Relaxed crystal structures

Ta5Si3N (P63/mcm), relaxed in PBEsol:
{"group": "P6_3/mcm", "cell": {"a": 7.417, "c": 5.348}, "sites": [["Ta", "4d", "1/3", "2/3", 0], ["Ta", "6g", 0.2345, 0, 0.25], ["Si", "6g", 0.5943, 0, 0.25], ["N", "2b", 0, 0, 0]]}

ZrTa9Si6 (Amm2), no spin, relaxed in r2SCAN:
{"group": "Amm2", "cell": {"a": 5.237, "b": 13.379, "c": 7.398}, "sites": [["Zr", "2a", 0, 0, 0], ["Ta", "2b", 0.5, 0, 0.4246], ["Ta", "4d", 0, 0.1293, 0.3467], ["Ta", "4e", 0.5, 0.1282, 0.0929], ["Ta", "8f", 0.2497, 0.1651, 0.7171], ["Si", "2a", 0, 0, 0.6117], ["Si", "2b", 0.5, 0, 0.8175], ["Si", "4d", 0, 0.1994, 0.0214], ["Si", "4e", 0.5, 0.1988, 0.4149]]}

Ta5Si3 (P-62m), no spin, relaxed in r2SCAN:
{"group": "P-62m", "cell": {"a": 7.502, "c": 5.229}, "sites": [["Ta", "3f", 0.2357, 0, 0], ["Ta", "3g", 0.7446, 0, 0.5], ["Ta", "4h", "1/3", "2/3", 0.2511], ["Si", "3f", 0.6001, 0, 0], ["Si", "3g", 0.3912, 0, 0.5]]}

ZrTa9Si6N2 (Amm2), no spin, relaxed in r2SCAN:
{"group": "Amm2", "cell": {"a": 5.371, "b": 12.969, "c": 7.504}, "sites": [["Zr", "2a", 0, 0, 0], ["Ta", "2b", 0.5, 0, 0.4726], ["Ta", "4d", 0, 0.1169, 0.3551], ["Ta", "4e", 0.5, 0.1183, 0.123], ["Ta", "8f", 0.25, 0.167, 0.7376], ["Si", "2a", 0, 0, 0.6391], ["Si", "2b", 0.5, 0, 0.8325], ["Si", "4d", 0, 0.2052, 0.0341], ["Si", "4e", 0.5, 0.2032, 0.4412], ["N", "4c", 0.2539, 0, 0.2436]]}
